Relaxed crystal structures

NaTa2S4 (P-3m1), relaxed in r2SCAN+rVV10:
{"group": "P-3m1", "cell": {"a": 3.364, "c": 13.057}, "sites": [["Na", "1a", 0, 0, 0], ["Ta", "2c", 0, 0, 0.2727], ["S", "2d", "1/3", "2/3", 0.1519], ["S", "2d", "1/3", "2/3", 0.3878]]}

CsTa3S6 (P-62m), relaxed in r2SCAN+rVV10:
{"group": "P-62m", "cell": {"a": 5.79, "c": 17.596}, "sites": [["Cs", "2e", 0, 0, 0.251], ["Ta", "1a", 0, 0, 0], ["Ta", "2c", "1/3", "2/3", 0], ["Ta", "3g", 0.6716, 0, 0.5], ["S", "6i", 0.3346, 0, 0.0876], ["S", "6i", 0.3378, 0, 0.4122]]}

BiTaS3 (Pma2), relaxed in r2SCAN+rVV10:
{"group": "Pma2", "cell": {"a": 6.472, "b": 11.51, "c": 5.734}, "sites": [["Ta", "2c", 0.25, -0.0017, 0], ["Ta", "2a", 0, 0, 0.5153], ["S", "2c", 0.25, 0.1327, 0.3356], ["S", "2c", 0.25, 0.8654, 0.3398], ["S", "4d", 0.0003, 0.1393, 0.841], ["Bi", "2c", 0.25, 0.3609, 0.0985], ["Bi", "2c", 0.25, 0.6302, 0.5564], ["S", "2c", 0.25, 0.3993, 0.571], ["S", "2c", 0.25, 0.5933, 0.0922]]}

In3TaS2 (P-6m2), relaxed in r2SCAN+rVV10:
{"group": "P-6m2", "cell": {"a": 3.308, "c": 14.043}, "sites": [["In", "1e", "2/3", "1/3", 0], ["In", "2g", 0, 0, 0.1961], ["Ta", "1d", "1/3", "2/3", 0.5], ["S", "2g", 0, 0, 0.3894]]}

TaPb7S2 (P-6m2), relaxed in r2SCAN+rVV10:
{"group": "P-6m2", "cell": {"a": 3.406, "c": 26.652}, "sites": [["Pb", "1a", 0, 0, 0], ["Pb", "2h", "1/3", "2/3", 0.1121], ["Pb", "2i", "2/3", "1/3", 0.219], ["Pb", "2g", 0, 0, 0.3339], ["Ta", "1d", "1/3", "2/3", 0.5], ["S", "2g", 0, 0, 0.443]]}

SrTaS3 (Pma2), relaxed in r2SCAN+rVV10:
{"group": "Pma2", "cell": {"a": 6.436, "b": 11.994, "c": 5.818}, "sites": [["Ta", "2c", 0.25, 0.0001, 0], ["Ta", "2a", 0, 0, 0.5138], ["S", "2c", 0.25, 0.128, 0.3359], ["S", "2c", 0.25, 0.8713, 0.3363], ["S", "4d", -0.0011, 0.1328, 0.8388], ["Sr", "2c", 0.25, 0.3664, 0.0796], ["Sr", "2c", 0.25, 0.631, 0.5816], ["S", "2c", 0.25, 0.3862, 0.5814], ["S", "2c", 0.25, 0.6115, 0.0806]]}

TaIn8S (P-3m1), relaxed in r2SCAN+rVV10:
{"group": "P-3m1", "cell": {"a": 3.259, "c": 52.654}, "sites": [["Ta", "2d", "1/3", "2/3", 0.0219], ["S", "2c", 0, 0, 0.0513], ["In", "2c", 0, 0, 0.1067], ["In", "2d", "1/3", "2/3", 0.1607], ["In", "2d", "1/3", "2/3", 0.7876], ["In", "2c", 0, 0, 0.2648], ["In", "2d", "1/3", "2/3", 0.3168], ["In", "2d", "1/3", "2/3", 0.6309], ["In", "2c", 0, 0, 0.4214], ["In", "2d", "1/3", "2/3", 0.4738]]}

TaTl8S (P-3m1), relaxed in r2SCAN+rVV10:
{"group": "P-3m1", "cell": {"a": 3.36, "c": 54.68}, "sites": [["Ta", "2d", "1/3", "2/3", 0.0198], ["S", "2c", 0, 0, 0.0475], ["Tl", "2c", 0, 0, 0.1032], ["Tl", "2d", "1/3", "2/3", 0.1579], ["Tl", "2d", "1/3", "2/3", 0.7894], ["Tl", "2c", 0, 0, 0.2632], ["Tl", "2d", "1/3", "2/3", 0.3161], ["Tl", "2d", "1/3", "2/3", 0.6314], ["Tl", "2c", 0, 0, 0.4211], ["Tl", "2d", "1/3", "2/3", 0.4736]]}
